Relaxed structures from a DFT study of Mg on Ga's site at the As core of the perfect 60° dislocation in GaAs (F-43m)

They can include metastable forms and reference structures, such as a clean host or a free molecule. Learned potentials proposed many of the starting structures, and made any amorphous part.

The defect in the dipole's cell (As288Ga287Mg, charge +1), relaxed in r2SCAN:
576
Lattice="18.9511 -19.7375 -0.8986 22.6495 19.7375 0.508 0 0 16.0337" pbc="T T T"
As 24.81 -0.425 -0.205
As 23.005 -3.696 0.031
Ga 18.329 -2.869 0.021
Ga 25.314 -2.86 0.032
As 16.091 -3.743 0.108
As 20.671 -16.86 0.186
Ga 23.054 -16.036 0.171
As 23.2 -13.562 0.227
As 25.606 -10.257 0.243
Ga 20.927 -9.444 0.225
As 20.868 -6.982 0.172
As 27.956 -6.903 0.223
Ga 16.261 -6.189 0.228
Ga 23.174 -6.159 0.155
As 30.337 -3.424 0.2
Ga 16.134 -16.042 0.251
As 16.285 -13.588 0.31
Ga 18.585 -12.738 0.257
Ga 25.555 -12.747 0.258
As 18.625 -10.28 0.263
Ga 27.951 -9.419 0.291
Ga 30.3 -5.978 0.285
Ga 14.069 -9.491 0.368
As 14.009 -7.067 0.37
Ga 11.657 -3.059 0.426
As 11.783 -10.292 0.48
Ga 32.883 -2.735 0.493
As 11.174 -0.698 0.487
Ga 9.472 -6.392 0.596
As 40.468 -0.438 0.633
As 7.16 -7.061 0.701
As 9.478 -4.013 0.712
As 33.513 -0.318 0.728
Ga 35.926 0.439 0.68
Ga 5.176 -2.855 0.846
As 36.473 2.859 0.821
Ga 34.446 7.037 0.939
As 5.734 -0.439 1.044
Ga 1.253 0.437 0.993
Ga 32.142 3.962 0.995
As 32.133 6.351 1.044
Ga 8.152 0.337 1.104
As 29.906 3.101 1.134
Ga 29.812 10.269 1.145
As 8.828 2.758 1.152
Ga 27.562 7.068 1.231
As 27.522 9.488 1.244
Ga 11.343 3.47 1.304
As 11.315 6.021 1.277
Ga 13.65 6.941 1.347
As 13.659 9.46 1.29
Ga 22.976 10.283 1.344
Ga 25.335 13.589 1.321
Ga 25.441 3.743 1.417
As 18.405 6.162 1.423
As 25.312 6.187 1.352
Ga 20.712 6.988 1.411
As 20.672 9.448 1.377
Ga 16.005 10.282 1.356
As 23.032 12.739 1.368
As 16.069 12.768 1.356
Ga 18.432 13.562 1.39
As 18.638 16.024 1.444
As 25.511 16.041 1.396
Ga 21.017 16.866 1.438
As 16.247 2.847 1.498
As 23.204 2.865 1.518
Ga 18.55 3.698 1.516
As 14.44 -0.526 1.655
Ga 16.671 0.402 1.728
As 21.345 -0.43 1.788
As 28.265 -0.353 1.79
Ga 23.606 0.427 1.758
As 19.511 -3.707 2.045
Ga 21.787 -2.87 2.007
As 26.597 -3.646 2.08
Ga 14.934 -2.923 2.103
Ga 28.946 -2.763 2.133
Ga 30.27 0.898 2.068
As 17.216 -16.885 2.24
Ga 19.552 -16.024 2.199
Ga 22.043 -12.732 2.229
As 22.092 -10.263 2.229
Ga 24.418 -9.438 2.233
As 17.416 -7.006 2.232
As 24.382 -6.963 2.175
Ga 19.694 -6.164 2.169
Ga 26.71 -6.124 2.202
As 19.715 -13.563 2.251
Ga 15.19 -12.745 2.327
As 29.117 -10.306 2.312
Ga 17.484 -9.457 2.272
As 31.477 -6.877 2.318
As 15.207 -10.312 2.35
Ga 12.875 -6.304 2.401
As 12.768 -3.894 2.391
Ga 10.641 -9.55 2.514
Ga 33.858 -6.117 2.456
As 34.024 -3.634 2.502
As 10.617 -7.152 2.566
Ga 36.465 -2.862 2.556
Ga 39.381 0.417 2.648
Ga 6.074 -6.215 2.728
As 36.993 -0.434 2.669
As 6.167 -3.781 2.822
Ga 8.47 -3.105 2.752
Ga 32.578 0.725 2.773
Ga 35.472 3.776 2.842
As 35.548 6.196 2.915
As 2.273 -0.415 3.019
Ga 4.639 0.447 3.025
As 33.179 3.079 2.966
As 9.088 -0.744 3.116
As 5.208 2.871 3.094
Ga 7.649 3.638 3.135
Ga 30.997 7.1 3.073
As 30.964 9.501 3.124
Ga 28.761 3.893 3.156
As 7.757 6.127 3.173
As 28.718 6.3 3.216
Ga 10.134 6.902 3.256
As 24.112 9.454 3.341
Ga 12.486 10.33 3.273
Ga 26.394 10.299 3.264
As 26.426 12.736 3.308
As 12.656 2.711 3.356
As 26.594 2.912 3.426
As 14.873 6.13 3.376
As 21.879 6.162 3.419
Ga 17.203 6.972 3.413
Ga 24.159 7.006 3.36
As 17.178 9.448 3.369
Ga 19.508 10.266 3.38
As 19.572 12.73 3.393
Ga 21.901 13.564 3.38
As 22.098 16.022 3.441
Ga 24.429 16.889 3.409
Ga 13.135 0.253 3.546
As 19.756 2.864 3.545
Ga 14.979 3.646 3.457
Ga 22.033 3.707 3.507
Ga 27.034 0.499 3.741
As 17.87 -0.439 3.782
As 24.811 -0.427 3.803
Ga 20.138 0.419 3.757
As 23.004 -3.697 4.041
Ga 18.336 -2.873 4.032
Ga 25.313 -2.862 4.041
As 16.1 -3.745 4.121
As 20.649 -16.855 4.203
Ga 23.021 -16.011 4.195
As 23.188 -13.547 4.24
As 25.603 -10.258 4.248
Ga 20.925 -9.449 4.233
As 20.867 -6.986 4.182
As 27.955 -6.909 4.228
Ga 16.268 -6.194 4.24
Ga 23.172 -6.16 4.163
As 30.337 -3.427 4.206
Ga 16.137 -16.042 4.26
As 16.282 -13.587 4.321
Ga 18.583 -12.741 4.265
Ga 25.547 -12.747 4.263
As 18.621 -10.282 4.273
Ga 27.95 -9.427 4.294
Ga 30.299 -5.982 4.29
Ga 14.082 -9.525 4.373
As 14.031 -7.107 4.37
Ga 11.652 -3.067 4.397
As 11.799 -10.334 4.48
Ga 32.885 -2.735 4.499
As 11.143 -0.698 4.489
Ga 9.469 -6.416 4.593
As 7.155 -7.075 4.704
As 9.475 -4.03 4.699
As 40.435 -0.437 4.655
As 33.517 -0.317 4.733
Ga 35.932 0.442 4.685
Ga 5.152 -2.868 4.838
As 36.473 2.865 4.83
Ga 34.453 7.004 4.943
As 5.675 -0.443 5.044
Ga 8.075 0.334 5.014
Ga 1.2 0.447 5.03
Ga 32.141 3.954 5.002
As 29.905 3.094 5.141
As 32.134 6.34 5.051
As 8.799 2.737 5.157
Ga 27.56 7.06 5.238
Ga 29.812 10.254 5.151
Ga 11.323 3.449 5.3
As 11.308 6.003 5.288
As 13.654 9.449 5.299
As 27.519 9.48 5.25
Ga 25.326 13.58 5.326
Ga 25.441 3.739 5.424
As 18.398 6.153 5.431
As 25.31 6.182 5.359
Ga 13.646 6.928 5.355
Ga 20.706 6.982 5.418
As 20.665 9.442 5.384
Ga 16.001 10.275 5.365
Ga 22.969 10.277 5.351
As 23.023 12.734 5.375
As 16.064 12.762 5.365
Ga 18.426 13.557 5.401
As 25.492 16.035 5.399
As 16.237 2.837 5.507
As 23.204 2.861 5.524
Ga 18.546 3.689 5.524
As 18.626 16.021 5.458
Ga 21.001 16.864 5.458
As 14.375 -0.534 5.716
Ga 16.638 0.391 5.745
As 21.346 -0.435 5.795
As 28.266 -0.356 5.797
Ga 23.607 0.424 5.765
Ga 21.786 -2.875 6.02
As 19.509 -3.71 6.06
As 26.599 -3.648 6.086
Ga 14.947 -2.927 6.117
Ga 28.947 -2.766 6.139
Ga 30.273 0.892 6.073
Ga 19.545 -16.019 6.221
Ga 22.039 -12.728 6.248
As 22.091 -10.261 6.241
Ga 24.417 -9.435 6.239
As 17.415 -7.009 6.247
As 24.382 -6.962 6.181
Ga 19.694 -6.167 6.182
Ga 26.711 -6.125 6.207
As 17.211 -16.884 6.255
As 19.712 -13.56 6.264
Ga 15.188 -12.744 6.344
As 29.115 -10.306 6.319
Ga 17.482 -9.46 6.285
As 31.475 -6.878 6.325
As 12.797 -3.949 6.33
As 15.203 -10.309 6.377
Ga 12.887 -6.357 6.386
Ga 10.649 -9.601 6.504
As 10.632 -7.213 6.535
Ga 33.856 -6.117 6.465
As 34.02 -3.634 6.511
Ga 36.459 -2.862 6.569
Ga 6.056 -6.252 6.729
Ga 8.403 -3.191 6.717
As 36.982 -0.433 6.683
Ga 39.364 0.42 6.672
As 6.108 -3.818 6.819
Ga 32.581 0.724 6.781
Ga 35.472 3.777 6.858
As 35.546 6.198 6.938
As 2.264 -0.412 7.033
Ga 4.626 0.459 7.043
As 33.178 3.079 6.976
As 8.831 -0.783 7.071
As 5.191 2.88 7.103
Ga 7.625 3.645 7.139
Ga 30.994 7.086 7.079
As 30.962 9.484 7.13
Ga 28.76 3.886 7.164
As 7.751 6.132 7.176
As 28.715 6.291 7.224
Ga 10.129 6.904 7.262
As 24.104 9.447 7.347
Ga 12.486 10.33 7.28
Ga 26.385 10.285 7.27
As 26.409 12.72 7.314
As 12.637 2.736 7.394
As 26.592 2.908 7.434
As 14.87 6.127 7.388
As 21.877 6.157 7.426
Ga 17.205 6.969 7.422
Ga 24.156 6.999 7.367
As 17.177 9.445 7.378
Ga 19.509 10.264 7.39
As 19.572 12.729 7.402
Ga 21.902 13.563 7.391
Ga 24.433 16.889 7.424
Ga 14.993 3.646 7.475
Ga 22.035 3.703 7.513
As 22.1 16.022 7.453
As 19.758 2.861 7.551
Ga 13.202 0.339 7.681
Ga 27.036 0.496 7.749
As 17.871 -0.44 7.785
As 24.813 -0.43 7.809
Ga 20.14 0.416 7.76
Ga 18.329 -2.874 8.047
Ga 25.316 -2.865 8.049
As 16.088 -3.746 8.14
As 23.008 -3.701 8.05
As 20.656 -16.854 8.219
Ga 23.034 -16.019 8.231
Ga 20.927 -9.448 8.244
As 20.87 -6.986 8.192
As 27.956 -6.903 8.235
Ga 23.176 -6.163 8.172
As 30.337 -3.425 8.214
As 11.019 -0.906 8.155
Ga 16.133 -16.042 8.274
As 16.283 -13.588 8.335
As 23.191 -13.55 8.253
Ga 18.584 -12.74 8.278
Ga 25.545 -12.733 8.271
As 18.624 -10.282 8.283
As 25.602 -10.248 8.252
Ga 27.95 -9.418 8.3
Ga 16.259 -6.196 8.253
Ga 30.3 -5.978 8.298
Ga 11.642 -3.278 8.331
Ga 14.069 -9.502 8.397
As 14.009 -7.076 8.405
As 11.785 -10.307 8.513
Ga 32.883 -2.734 8.509
Ga 9.471 -6.558 8.561
As 9.465 -4.195 8.594
As 7.139 -7.111 8.704
As 40.439 -0.436 8.667
As 33.512 -0.317 8.745
Ga 35.925 0.441 8.7
As 36.471 2.862 8.843
Ga 5.165 -2.871 8.855
Ga 7.982 0.425 9.049
Ga 32.142 3.958 9.013
Ga 34.448 7.024 8.966
As 5.642 -0.427 9.069
Ga 1.208 0.448 9.053
As 32.133 6.346 9.063
As 8.784 2.788 9.171
As 29.905 3.099 9.152
Ga 27.555 7.049 9.247
Ga 29.798 10.225 9.157
As 11.305 6.03 9.303
As 13.656 9.458 9.307
As 27.507 9.465 9.257
Ga 25.332 13.584 9.337
Ga 11.342 3.493 9.355
Ga 25.439 3.735 9.433
As 18.406 6.159 9.44
As 25.305 6.177 9.368
Ga 13.653 6.939 9.37
Ga 20.713 6.986 9.426
As 20.67 9.446 9.393
Ga 16.005 10.28 9.374
Ga 22.975 10.28 9.361
As 23.029 12.737 9.385
As 16.067 12.766 9.373
Ga 18.429 13.56 9.41
As 25.501 16.039 9.414
As 16.253 2.85 9.52
As 23.203 2.859 9.533
Ga 18.561 3.696 9.532
As 18.629 16.023 9.467
Ga 21.005 16.865 9.47
As 14.385 -0.513 9.745
Ga 16.653 0.404 9.743
As 21.352 -0.436 9.798
As 28.267 -0.355 9.807
Ga 23.611 0.423 9.77
Ga 21.789 -2.875 10.026
As 19.512 -3.711 10.067
As 26.6 -3.647 10.096
Ga 14.906 -2.936 10.12
Ga 28.948 -2.764 10.149
Ga 30.271 0.897 10.085
Ga 19.547 -16.02 10.233
As 24.385 -6.964 10.192
Ga 19.695 -6.168 10.189
Ga 26.713 -6.125 10.217
As 17.213 -16.884 10.265
As 19.716 -13.56 10.274
Ga 22.044 -12.726 10.26
As 22.093 -10.26 10.251
As 29.119 -10.283 10.326
Ga 17.483 -9.46 10.293
Ga 24.421 -9.438 10.252
As 17.416 -7.01 10.253
As 31.479 -6.868 10.333
As 9.684 -0.938 10.272
Ga 15.187 -12.741 10.353
As 15.203 -10.306 10.384
Ga 12.854 -6.286 10.421
As 12.718 -3.858 10.412
Ga 10.638 -9.546 10.545
Ga 33.86 -6.111 10.473
As 34.022 -3.63 10.52
As 10.6 -7.143 10.597
Ga 8.584 -3.203 10.601
Ga 36.462 -2.86 10.579
Ga 6.096 -6.201 10.728
As 36.985 -0.432 10.694
Ga 39.369 0.42 10.684
As 6.233 -3.759 10.8
Ga 32.577 0.726 10.792
Ga 35.47 3.779 10.867
As 35.546 6.2 10.948
As 2.283 -0.41 11.049
As 33.177 3.08 10.987
Ga 4.661 0.431 11.124
As 5.227 2.87 11.128
Ga 30.997 7.099 11.092
As 30.962 9.501 11.145
Ga 7.669 3.693 11.197
Ga 28.761 3.893 11.175
As 7.756 6.17 11.181
As 28.717 6.3 11.235
Ga 10.136 6.937 11.282
Ga 12.492 10.344 11.289
Ga 26.402 10.306 11.278
As 26.444 12.746 11.317
As 12.676 2.783 11.411
As 26.594 2.913 11.444
As 14.887 6.154 11.399
As 21.883 6.165 11.436
Ga 17.217 6.986 11.43
Ga 24.163 7.01 11.376
As 17.186 9.46 11.387
As 24.118 9.46 11.356
Ga 19.516 10.273 11.398
As 19.579 12.736 11.41
Ga 21.909 13.568 11.4
Ga 24.443 16.894 11.441
Ga 15.01 3.676 11.482
Ga 22.039 3.71 11.523
As 22.109 16.025 11.463
As 19.763 2.867 11.563
Ga 13.167 0.351 11.676
As 17.884 -0.434 11.782
As 24.814 -0.427 11.818
Ga 20.151 0.422 11.76
Ga 27.037 0.499 11.758
Ga 18.325 -2.871 12.045
As 16.084 -3.746 12.132
As 23.008 -3.699 12.058
Ga 25.316 -2.862 12.057
As 20.662 -16.856 12.226
Ga 23.042 -16.018 12.228
As 20.87 -6.985 12.2
As 27.957 -6.901 12.247
Ga 23.176 -6.162 12.181
As 30.337 -3.423 12.224
Ga 16.133 -16.04 12.282
As 16.283 -13.586 12.341
As 23.197 -13.549 12.262
Ga 18.584 -12.739 12.285
Ga 25.555 -12.74 12.293
As 18.625 -10.281 12.291
As 25.606 -10.252 12.269
Ga 20.928 -9.447 12.253
Ga 27.951 -9.416 12.314
Ga 16.259 -6.194 12.255
Ga 30.301 -5.976 12.308
As 11.028 -0.66 12.262
Ga 14.069 -9.493 12.398
As 14.006 -7.068 12.402
As 11.788 -10.305 12.522
Ga 11.606 -3.047 12.455
Ga 32.883 -2.734 12.518
Ga 9.45 -6.336 12.611
As 7.153 -7.048 12.723
As 9.412 -3.928 12.729
As 40.448 -0.435 12.678
Ga 35.925 0.442 12.708
Ga 5.217 -2.846 12.84
As 33.511 -0.316 12.754
As 36.471 2.863 12.851
As 5.916 -0.5 12.973
Mg 8.546 0.351 12.978
Ga 32.141 3.96 13.023
Ga 34.447 7.027 12.973
Ga 1.222 0.442 13.064
As 32.133 6.348 13.073
As 8.935 2.88 13.154
As 29.904 3.101 13.162
Ga 29.815 10.278 13.168
Ga 11.358 3.592 13.344
As 11.348 6.1 13.309
Ga 27.564 7.072 13.256
As 13.672 9.488 13.316
As 27.524 9.494 13.268
Ga 25.348 13.587 13.34
Ga 25.444 3.745 13.442
As 18.409 6.168 13.449
As 25.314 6.19 13.377
Ga 13.676 6.982 13.379
Ga 20.716 6.993 13.436
As 20.675 9.452 13.402
Ga 16.016 10.297 13.383
Ga 22.981 10.285 13.369
As 23.042 12.741 13.39
As 16.075 12.779 13.382
Ga 18.436 13.567 13.418
As 25.549 16.035 13.403
As 16.256 2.862 13.53
As 23.207 2.866 13.543
Ga 18.561 3.706 13.543
As 18.636 16.028 13.475
Ga 21.012 16.868 13.479
As 14.45 -0.505 13.694
Ga 16.686 0.42 13.746
As 21.35 -0.43 13.806
As 28.265 -0.353 13.817
Ga 23.61 0.428 13.779
Ga 21.785 -2.871 14.031
As 19.507 -3.707 14.07
As 26.599 -3.645 14.106
Ga 14.927 -2.92 14.121
Ga 30.27 0.899 14.095
Ga 19.549 -16.019 14.233
As 24.384 -6.962 14.202
Ga 19.693 -6.164 14.194
Ga 26.712 -6.123 14.227
Ga 28.947 -2.763 14.159
As 17.214 -16.885 14.27
As 19.717 -13.559 14.281
Ga 22.045 -12.726 14.265
As 22.094 -10.26 14.259
As 29.12 -10.285 14.341
Ga 17.483 -9.457 14.299
Ga 24.421 -9.437 14.262
As 17.414 -7.007 14.258
As 31.479 -6.867 14.344
Ga 15.186 -12.737 14.357
As 15.202 -10.301 14.386
Ga 12.863 -6.274 14.418
As 12.748 -3.854 14.417
Ga 10.634 -9.517 14.534
Ga 33.86 -6.111 14.483
As 34.022 -3.63 14.529
As 10.601 -7.111 14.581
Ga 36.462 -2.861 14.585
As 36.985 -0.433 14.699
Ga 39.368 0.419 14.687
Ga 6.08 -6.197 14.759
As 6.169 -3.764 14.848
Ga 8.455 -3.019 14.839
Ga 32.577 0.726 14.801
Ga 35.47 3.78 14.875
As 2.368 -0.418 15.022
Ga 4.8 0.401 14.981
As 33.178 3.08 14.995
As 35.546 6.202 14.954
As 5.261 2.854 15.099
Ga 7.703 3.649 15.143
Ga 30.998 7.11 15.098
As 9.136 -0.689 15.208
Ga 28.761 3.899 15.183
As 7.769 6.141 15.202
As 28.719 6.307 15.242
As 30.964 9.513 15.15
Ga 10.14 6.932 15.29
Ga 12.491 10.344 15.301
Ga 26.398 10.307 15.29
As 26.434 12.744 15.334
As 12.659 2.74 15.377
As 14.883 6.145 15.404
As 21.883 6.167 15.445
Ga 17.211 6.982 15.44
Ga 24.163 7.011 15.385
As 17.186 9.458 15.395
As 24.117 9.46 15.366
Ga 19.516 10.273 15.406
As 19.584 12.738 15.417
Ga 21.916 13.57 15.404
Ga 24.476 16.895 15.423
As 26.595 2.916 15.452
Ga 14.981 3.658 15.489
Ga 22.038 3.712 15.532
As 22.131 16.027 15.461
Ga 13.142 0.272 15.578
As 19.762 2.869 15.571
As 17.888 -0.431 15.796
Ga 20.151 0.423 15.774
Ga 27.034 0.502 15.767
